Relaxed structures from a DFT study of an O vacancy near the interface of amorphous Al2O3 on amorphous SiO2

They can include metastable forms and reference structures, such as a clean host or a free molecule. Learned potentials proposed many of the starting structures, and made any amorphous part.

A periodic cell (Al104O295Si70), relaxed in HSE06:
469
Lattice="11 11 0 -11 11 0 0 0 24.3453" pbc="T T T"
Al 2.37 8.417 0.051
Al -5.648 12.004 0.128
Al 5.356 12.003 0.128
Al 2.373 19.415 0.057
Al 2.495 2.909 0.15
O 2.872 6.34 0.209
Al 2.496 13.903 0.156
O 2.874 17.334 0.221
Si -3.881 7.418 0.272
Si 7.116 7.416 0.263
O 1.04 1.955 0.377
Si -2.118 5.151 0.425
O -6.826 8.712 0.364
O 4.172 8.716 0.357
O 1.038 12.951 0.379
Si -2.118 16.148 0.425
O -6.929 13.16 0.513
O 4.077 13.161 0.515
O -8.639 10.293 0.609
O 2.357 10.295 0.608
Al -5.014 15.823 0.597
Al 5.985 15.825 0.603
Al -10.142 11.218 0.768
Al 0.853 11.217 0.772
Al -0.492 2.804 0.859
Al -0.491 13.803 0.863
O -3.367 4.353 1.153
O -4.944 6.548 1.195
O 6.055 6.546 1.188
Al -1.156 7.757 1.24
O -1.546 12.519 1.209
O 9.453 12.519 1.203
O -3.366 15.354 1.155
Al -1.157 18.754 1.238
O -2.912 8.304 1.269
O 8.086 8.303 1.259
O -1.454 6.033 1.647
Al -7.18 10.025 1.61
Al 3.818 10.024 1.608
O -1.451 17.029 1.648
O 1.862 7.997 1.701
O -5.867 11.196 1.738
O 5.132 11.194 1.736
O 1.862 18.996 1.706
O 2.632 3.693 1.776
O 2.63 14.683 1.782
Al 2.382 6.317 1.941
Al 2.382 17.319 1.951
O -5.573 15.103 2.083
O 5.427 15.106 2.09
Al -6.836 13.944 2.186
Al 4.166 13.942 2.19
O -0.086 3.543 2.406
O -0.087 14.543 2.41
O -10.388 10.858 2.517
O 0.614 10.86 2.523
O -0.481 8.521 2.607
Al -2.495 12.266 2.589
Al 8.503 12.264 2.583
O -0.481 19.519 2.606
Al -3.59 9.095 2.848
Al 7.408 9.094 2.837
O -3.512 10.838 2.794
O 7.485 10.836 2.788
O 1.187 5.532 2.95
Al -5.57 6.776 2.935
Al 5.427 6.776 2.926
Al 1.254 9.187 2.883
Al 1.253 20.188 2.885
Al -3.877 4.109 3.007
Al -0.686 5.142 2.996
O -5.193 8.458 2.972
O 5.807 8.457 2.966
Al -3.879 15.112 3.007
Al -0.689 16.14 3.003
O 1.185 16.531 2.955
O -3.92 13.271 3.104
O 7.078 13.268 3.101
Al 1.512 3.683 3.201
O 3.681 6.436 3.19
O -7.934 9.873 3.185
O 3.066 9.874 3.184
Al 1.512 14.687 3.208
O 3.683 17.437 3.199
Al -5.079 11.863 3.263
Al 5.92 11.859 3.264
O -6.592 12.987 3.635
O 4.406 12.982 3.638
O -2.249 4.386 3.689
O -2.252 15.386 3.699
Al 0.313 0.871 3.932
O 1.646 1.996 3.904
O -4.64 5.607 3.936
Al 0.315 11.872 3.934
O 1.64 13.004 3.921
O -4.649 16.606 3.929
O -1.401 12.363 3.986
O 9.594 12.354 3.98
O -2.606 8.394 4.097
O 8.395 8.394 4.087
O -0.836 6.263 4.326
Al -0.803 7.99 4.342
O -0.837 17.265 4.332
Al -0.806 18.991 4.341
O 2.757 4.067 4.438
O 2.766 15.069 4.44
O 0.977 8.551 4.524
O 0.974 19.546 4.528
Al -7.136 10.287 4.689
Al 3.856 10.291 4.691
O -5.454 10.838 4.687
O 5.541 10.835 4.689
Al 3.027 5.752 4.783
Al 3.035 16.752 4.794
Al -7.852 13.336 4.993
Al 3.149 13.34 4.998
Al -1.871 5.184 5.347
Al -1.592 2.368 5.421
O -0.137 3.324 5.406
Al -1.588 13.396 5.415
O -0.145 14.372 5.406
Al -1.87 16.198 5.36
O -10.761 10.886 5.459
O 0.245 10.894 5.464
O -7.43 8.804 5.622
O 3.56 8.816 5.633
O -8.013 11.53 5.599
O 2.986 11.536 5.607
O 4.399 5.708 5.825
Al -4.775 5.939 5.766
Al -3.102 8.214 5.808
Al 7.875 8.212 5.787
O 4.411 16.712 5.832
Al -4.79 16.941 5.758
O -2.998 6.385 6.006
Al 1.875 8.333 5.979
O -3.018 17.392 5.992
Al 1.886 19.326 5.975
O -2.629 3.642 6.06
O 1.997 6.593 6.126
O -3.019 10.044 6.111
O 7.97 10.034 6.099
O -2.624 14.659 6.077
O 2.004 17.589 6.139
O -4.885 7.73 6.166
O 6.095 7.734 6.156
O -1.165 8.337 6.191
Al -4.491 11.032 6.228
Al 6.506 11.027 6.229
O -1.181 19.338 6.202
Al -1.308 10.446 6.446
Al 9.684 10.412 6.457
Al -9.412 11.145 6.585
Al 1.589 11.152 6.597
O -4.427 12.668 6.608
O 6.563 12.663 6.612
O -0.701 5.481 6.724
O 9.491 12.223 6.742
O -1.49 12.254 6.738
O -7.47 13.959 6.686
O 3.526 13.965 6.69
O -0.71 16.512 6.746
Al -6.258 8.527 6.895
Al 4.734 8.536 6.903
Al -0.015 3.931 7.017
Al -0.026 14.958 7.028
O -4.908 15.592 7.011
O 6.1 15.589 7.016
Al -3.894 14.174 7.156
Al 7.11 14.165 7.156
Al 4.336 4.547 7.27
O -5.388 9.996 7.267
O 5.624 9.993 7.284
Al 4.343 15.549 7.273
O -9.295 9.511 7.352
O 1.687 9.516 7.36
Al -1.18 6.909 7.618
Al -1.166 17.953 7.64
O 1.276 1.462 7.684
O 1.552 4.234 7.675
O 1.268 12.464 7.703
O 1.547 15.242 7.681
Al 1.843 5.944 7.842
Al 1.848 16.95 7.868
Al 2.518 2.807 8.242
O -0.885 10.5 8.185
O 10.142 10.473 8.183
Al 2.515 13.816 8.245
Al -0.48 1.315 8.313
O 3.541 5.868 8.34
Al -0.49 12.332 8.331
O 3.554 16.872 8.34
O -0.873 3.111 8.353
O -0.872 14.131 8.376
O 0.466 6.954 8.463
O -2.22 8.121 8.533
O -6.988 8.744 8.526
O 3.995 8.755 8.528
O 0.478 17.982 8.473
O -2.161 19.163 8.622
O -2.281 5.7 8.746
O -2.296 16.73 8.738
Al -8.551 9.385 9.012
Al 2.429 9.386 9.022
Al -5.279 9.602 9.008
Al 5.715 9.593 9.022
O -3.642 14.318 8.954
O 7.359 14.3 8.955
O -6.741 14.615 8.973
O 4.258 14.617 8.976
Al -2.056 9.716 9.234
Al -2.018 4.047 9.325
O -3.672 10.382 9.335
Al -2.03 15.08 9.324
Al -3.235 7.001 9.425
Al 9.005 9.768 9.351
O 7.327 10.327 9.415
Al -3.24 18.036 9.414
O -4.763 7.912 9.631
O 6.209 7.89 9.608
O -5.936 11.113 9.719
O 5.058 11.102 9.732
Al 5.834 14.644 9.839
Al -5.17 14.65 9.838
O 1.945 2.719 9.933
O 1.934 13.734 9.936
O -8.563 10.855 9.966
O 2.424 10.863 9.971
O -0.156 1.046 10.125
Al 3.71 5.322 10.131
Al 3.728 16.334 10.125
O 1.755 5.438 10.179
Al 0.681 6.863 10.243
O -0.162 12.049 10.171
O 1.752 16.466 10.155
O 1.889 8.204 10.302
Al 0.68 17.898 10.254
O 1.906 19.219 10.309
O -5.393 16.279 10.412
O 5.615 16.285 10.396
Al -4.326 11.643 10.517
Al 6.66 11.631 10.546
O -1.46 9.881 10.838
Al -9.428 12.227 10.794
Al 1.581 12.248 10.812
O -1.231 4.142 10.871
O -2.701 12.231 10.902
O 8.276 12.227 10.948
O -1.252 15.202 10.878
O 3.998 6.862 11.114
Al -6.967 10.831 11.111
Al 4.012 10.822 11.117
Si 9.618 11.311 11.064
O -5.064 13.413 11.111
O 5.898 13.403 11.114
O -3.216 17.751 11.138
O 4.009 17.864 11.12
O -3.214 6.716 11.15
Al -5.132 6.958 11.22
Al 5.851 6.954 11.212
O -0.68 7.224 11.192
Si -1.343 11.43 11.195
O -0.691 18.382 11.169
Al 1.522 3.932 11.277
Al 1.524 14.969 11.263
Si 2.923 7.968 11.614
Si 2.947 18.983 11.617
O 3.324 4.137 11.686
O 3.318 15.162 11.68
O -7.291 9.319 11.867
O 3.671 9.312 11.876
O -5.183 10.924 11.942
O 5.777 10.924 11.966
O -7.906 11.971 12.072
O 3.067 11.972 12.074
Si -1.948 18.107 12.135
O 0.929 2.317 12.169
O -3.426 3.975 12.229
Si -1.936 7.021 12.161
O 0.94 13.389 12.184
O -3.414 15.008 12.274
Si -1.835 4.232 12.367
Si -1.833 15.321 12.382
O 0.91 4.91 12.614
O 10.215 11.478 12.582
Si -4.558 13.964 12.61
Si 6.419 13.961 12.604
O 0.899 15.99 12.567
O -0.818 11.65 12.706
O 1.987 7.345 12.752
O -4.977 7.762 12.777
O 6.014 7.765 12.77
O 2.003 18.389 12.765
O -1.724 5.687 13.045
O -1.718 16.791 13.029
O -2.434 19.303 13.102
Si -0.259 1.881 13.225
O -2.406 8.193 13.165
O -1.309 3.074 13.329
Si 3.702 4.013 13.282
Si -0.217 13.034 13.303
O -5.695 14.849 13.342
O 5.299 14.876 13.332
Si 3.697 15.032 13.276
O -1.255 14.234 13.393
Si -4.889 11.243 13.499
Si 6.064 11.253 13.522
O -4.125 12.688 13.508
O 6.824 12.697 13.53
Si 1.642 5.958 13.561
Si 1.638 16.996 13.553
Si -7.745 12.096 13.703
Si 3.222 12.109 13.706
Si -3.909 8.398 13.79
Si 7.069 8.424 13.782
O 3.076 5.3 14.042
O -7.891 13.678 14.004
O 3.105 13.695 13.995
O 3.056 16.311 14.037
O -4.079 10.007 14.098
O 6.867 10.019 14.13
O -6.325 11.503 14.188
O 4.626 11.501 14.209
O 2.107 11.22 14.446
O -8.835 11.191 14.459
O 0.077 1.599 14.77
O 0.688 6.401 14.764
O 0.147 12.769 14.844
O 0.672 17.419 14.752
O 7.042 7.718 15.235
O -3.99 7.719 15.252
Si -9.947 11.601 15.561
Si 1.039 11.652 15.584
O 0.213 10.401 16.128
Si -0.007 6.534 16.194
Si -0.014 17.517 16.191
O 0.315 21.319 16.157
O -1.187 5.448 16.438
O -0.644 8.007 16.413
O -1.189 16.425 16.431
O -0.662 18.98 16.439
Si -4.144 7.836 16.846
Si 6.873 7.837 16.831
O 1.815 12.322 16.806
O -9.235 12.382 16.753
O 5.406 7.299 17.246
Si -0.312 9.353 17.238
O 1.146 6.312 17.288
O -5.603 7.282 17.262
O -3.914 9.412 17.287
O 7.112 9.411 17.276
O 1.153 17.278 17.266
Si -0.298 20.319 17.261
O -3.201 6.727 17.547
O -3.201 17.715 17.534
O -2.849 12.18 17.579
O 8.158 12.19 17.575
O 1.704 3.777 17.679
Si -2.155 5.524 17.742
O 1.701 14.747 17.677
Si -2.156 16.512 17.737
O -2.802 4.018 17.927
O -7.798 8.306 17.937
O 3.225 8.345 17.928
O -2.805 15.008 17.928
O -1.561 9.969 18.033
O 9.46 9.994 18.017
Si 7.974 10.591 18.042
Si 1.849 2.24 18.089
Si -3.041 10.582 18.052
Si 1.867 13.221 18.12
Si 1.861 5.266 18.263
O 3.419 5.709 18.282
Si -6.784 7.097 18.31
Si 4.226 7.125 18.301
Si 1.86 16.24 18.254
O 3.419 16.677 18.283
O 0.731 9.012 18.406
O 0.705 19.948 18.457
Si -2.988 13.515 18.561
Si 8.016 13.524 18.558
O -7.711 12.991 18.787
O 3.302 13.004 18.834
O -1.259 6.065 18.986
Si -8.8 8.981 18.999
Si 2.211 9.004 18.988
O -1.258 17.058 18.977
O 0.743 1.718 19.174
O -8.392 10.505 19.22
O 0.754 12.711 19.204
O -4.471 13.286 19.207
O 6.532 13.288 19.2
O 2.622 10.515 19.271
O -3.723 10.763 19.521
O 7.285 10.766 19.51
O 1.11 5.261 19.708
O 1.109 16.251 19.698
O -1.941 2.437 19.818
O -1.94 13.427 19.817
O -6.287 7.242 19.862
O 4.722 7.267 19.854
Si -7.68 11.785 19.866
Si 3.334 11.795 19.911
Si -4.671 11.945 20.115
Si 6.343 11.95 20.115
O -6.177 11.407 20.17
O 4.839 11.412 20.198
Si -0.338 5.744 20.279
O 2.338 8.113 20.338
Si -0.337 16.739 20.271
O 2.347 19.124 20.365
Si 0.802 1.402 20.779
Si 0.809 12.397 20.808
O -1.281 4.7 21.064
Si -7.333 7.512 21.076
Si 3.662 7.519 21.063
O -8.611 12.232 21.139
O -1.277 15.694 21.055
Si -1.417 3.129 21.199
O 2.398 12.247 21.179
Si -1.427 14.125 21.198
O -0.025 0.12 21.279
O 0.001 11.102 21.303
O -0.032 6.835 21.394
O -0.026 17.826 21.392
O 0.084 2.62 21.548
O -4.381 12.306 21.632
O 6.645 12.321 21.626
O 0.064 13.603 21.572
O 3.37 6.198 21.93
O 3.364 17.193 21.942
O -6.684 8.614 22.06
O 4.298 8.626 22.053
O -1.084 8.981 22.126
O -1.066 19.979 22.111
O -2.425 2.815 22.414
O -2.461 13.835 22.399
Si -0.886 10.516 22.541
Si 10.117 10.516 22.529
Si -0.002 7.874 22.616
Si 0.004 18.867 22.613
O -2.312 11.241 22.713
O 8.68 11.215 22.723
Si -3.296 12.508 22.791
Si 7.718 12.5 22.798
O 1.509 8.351 22.929
O 1.514 19.339 22.936
O 2.49 4.069 23.259
Si 3.423 5.368 23.312
O 2.487 15.065 23.268
Si 3.421 16.363 23.323
Si -5.954 9.15 23.36
Si 5.042 9.152 23.352
O -5.898 10.721 23.377
O 5.111 10.722 23.372
O -4.538 8.38 23.542
O 6.454 8.37 23.529
O -6.047 15.915 23.612
O 4.952 15.912 23.618
O -3.014 6.232 23.899
O -3.014 17.227 23.896
O -0.176 10.513 23.972
O -0.158 21.523 23.952
O -0.528 7.37 24.058
O -0.535 18.371 24.053
O -1.023 4.159 24.234
O -4.125 12.727 24.155
O 6.881 12.724 24.156
O -1.026 15.153 24.232
